Relaxed structures: KScSe2

One point defect at a time was put into KScSe2: Se interstitial; H interstitial. The perfect cell has 28 atoms. Its lattice was held, and the atoms relaxed.

A neutral Se interstitial in KScSe2 (R-3m), 28-atom cell, relaxed in r2SCAN:
29
Lattice="-5.9931 1.1534 7.5549 1.9977 -5.7669 7.5549 3.9954 4.6135 7.5549" pbc="T T T"
Se -0.087 0.03 5.331
K 0.325 -2.455 7.185
K -1.89 1.525 7.313
K 2.002 1.145 7.583
Se -1.384 -2.242 9.49
Se -2.544 -0.214 9.511
Se 2.032 -1.192 9.789
Se -0.01 2.314 9.842
Se 0.096 -4.791 9.904
Se 3.956 2.235 9.899
Se -4.063 2.364 9.899
Sc -0.194 -0.124 11.062
Sc 1.975 -3.427 11.347
Sc 3.965 -0.074 11.321
Sc 1.973 3.289 11.372
Sc -2.041 3.383 11.39
Sc -1.975 -3.813 11.456
Sc -4.187 0.068 11.488
Se -3.857 -2.385 12.653
Se -0.035 -2.233 12.725
Se 1.945 1.019 12.758
Se -2.035 1.078 12.831
Se 3.975 -2.331 12.876
Se 0.011 4.413 12.927
K -1.966 -1.18 15.093
K 2.032 -1.082 15.147
K 0.015 2.164 15.152
K -1.916 5.661 15.154
Se -0.026 -0.156 17.457

A neutral Se interstitial in KScSe2 (R-3m), 28-atom cell, relaxed in PBEsol:
29
Lattice="-5.9184 1.139 7.4964 1.9728 -5.695 7.4964 3.9456 4.556 7.4964" pbc="T T T"
Se -0.098 0.047 5.284
K 0.3 -2.407 7.107
K -1.859 1.513 7.253
K 1.98 1.13 7.521
Se -1.347 -2.231 9.429
Se -2.531 -0.195 9.431
Se 2.008 -1.177 9.701
Se 0.098 -4.725 9.822
Se 3.909 2.209 9.816
Se -4.006 2.331 9.815
Se -0.014 2.289 9.755
Sc -0.21 -0.13 10.958
Sc 3.915 -0.072 11.235
Sc 1.952 -3.376 11.259
Sc 1.947 3.24 11.283
Sc -2.013 3.339 11.304
Sc -1.943 -3.779 11.39
Sc -4.137 0.069 11.411
Se -3.805 -2.355 12.559
Se -0.034 -2.196 12.631
Se 1.904 0.993 12.657
Se -2.003 1.058 12.735
Se 3.928 -2.301 12.782
Se 0.016 4.337 12.845
K -1.939 -1.164 14.981
K 2.014 -1.067 15.033
K 0.018 2.127 15.046
K -1.89 5.595 15.036
Se -0.019 -0.151 17.322

A neutral Se interstitial in KScSe2 (R-3m), 28-atom cell, relaxed in r2SCAN+rVV10:
29
Lattice="-5.9621 1.1474 7.5074 1.9874 -5.737 7.5074 3.9747 4.5896 7.5074" pbc="T T T"
Se -0.091 0.032 5.315
K 0.337 -2.451 7.146
K -1.882 1.538 7.276
K 1.992 1.14 7.534
Se -1.383 -2.236 9.419
Se -2.546 -0.213 9.437
Se 2.021 -1.186 9.714
Se 0.101 -4.769 9.83
Se 3.936 2.223 9.827
Se -0.01 2.306 9.77
Se -4.042 2.354 9.829
Sc -0.198 -0.122 10.981
Sc 1.965 -3.409 11.278
Sc 3.945 -0.074 11.251
Sc 1.966 3.272 11.305
Sc -2.028 3.366 11.322
Sc -1.958 -3.798 11.386
Sc -4.168 0.067 11.42
Se -3.832 -2.376 12.577
Se -0.034 -2.213 12.647
Se 1.932 1.012 12.688
Se 3.956 -2.318 12.808
Se -2.024 1.07 12.758
Se 0.016 4.388 12.863
K -1.956 -1.176 14.997
K 2.021 -1.076 15.052
K 0.007 2.143 15.058
K -1.903 5.634 15.056
Se -0.026 -0.157 17.338

A neutral H interstitial in KScSe2 (R-3m), 28-atom cell, relaxed in r2SCAN:
29
Lattice="-5.9931 1.1534 7.5549 1.9977 -5.7669 7.5549 3.9954 4.6135 7.5549" pbc="T T T"
Se 0.041 -0.059 5.194
K 0.035 -2.358 7.486
K -1.953 1.07 7.493
K 2.025 1.094 7.48
Se 0.028 -4.656 9.79
Se -1.966 -1.236 9.787
Se 2.045 -1.211 9.769
Se -3.944 2.241 9.763
Se 0.037 2.242 9.772
Se 4.01 2.251 9.773
Sc 2.069 -3.526 11.258
Sc -3.971 -0.066 11.253
Sc 0.042 -0.063 11.251
Sc 3.937 0.004 11.314
Sc -1.941 3.295 11.31
Sc 2.026 3.418 11.267
Sc -1.836 -3.453 11.382
Se -3.975 -2.394 12.717
Se 4.058 -2.361 12.728
Se 0.024 4.568 12.739
Se 0.093 -2.347 12.797
Se -1.968 1.058 12.772
Se 2 1.115 12.784
K -2.046 -1.273 14.962
K 2.081 -1.24 15.026
K -0.006 2.294 15.014
K -1.971 5.709 15.044
H 1.161 0.65 17.026
Se -0.134 -0.153 17.24

A neutral H interstitial in KScSe2 (R-3m), 28-atom cell, relaxed in PBEsol:
29
Lattice="-5.9184 1.139 7.4964 1.9728 -5.695 7.4964 3.9456 4.556 7.4964" pbc="T T T"
Se 0.04 -0.06 5.158
K 0.032 -2.331 7.427
K -1.929 1.051 7.434
K 2 1.079 7.418
Se 0.02 -4.599 9.71
Se -1.946 -1.233 9.702
Se 2.023 -1.199 9.685
Se -3.893 2.215 9.68
Se 0.037 2.208 9.687
Se 3.957 2.223 9.691
Sc 2.042 -3.484 11.168
Sc -3.922 -0.067 11.165
Sc 0.039 -0.071 11.161
Sc 3.888 0.004 11.228
Sc -1.911 3.255 11.221
Sc 1.998 3.372 11.179
Sc -1.828 -3.423 11.297
Se -3.928 -2.361 12.63
Se 4.009 -2.332 12.633
Se 0.092 -2.323 12.701
Se -1.945 1.038 12.674
Se 1.968 1.099 12.69
Se 0.024 4.503 12.654
K -2.006 -1.253 14.851
K 2.05 -1.225 14.911
K -0.017 2.259 14.896
K -1.95 5.64 14.93
H 1.177 0.709 16.883
Se -0.12 -0.139 17.125

A neutral H interstitial in KScSe2 (R-3m), 28-atom cell, relaxed in r2SCAN+rVV10:
29
Lattice="-5.9621 1.1474 7.5074 1.9874 -5.737 7.5074 3.9747 4.5896 7.5074" pbc="T T T"
Se 0.041 -0.059 5.172
K 0.035 -2.346 7.44
K -1.943 1.064 7.445
K 2.014 1.09 7.433
Se 0.027 -4.634 9.718
Se -1.957 -1.229 9.714
Se 2.035 -1.205 9.697
Se -3.924 2.231 9.692
Se 0.037 2.229 9.701
Se 3.988 2.239 9.702
Sc 2.055 -3.507 11.187
Sc -3.95 -0.064 11.183
Sc 0.04 -0.066 11.182
Sc 3.919 0.002 11.243
Sc -1.929 3.282 11.239
Sc 2.015 3.398 11.197
Sc -1.839 -3.442 11.305
Se -3.957 -2.38 12.649
Se 0.088 -2.338 12.724
Se 4.037 -2.349 12.658
Se -1.958 1.051 12.702
Se 1.988 1.108 12.715
Se 0.024 4.542 12.673
K -2.033 -1.266 14.873
K 2.069 -1.234 14.933
K -0.008 2.28 14.923
K -1.961 5.681 14.951
H 1.171 0.66 16.896
Se -0.125 -0.148 17.128
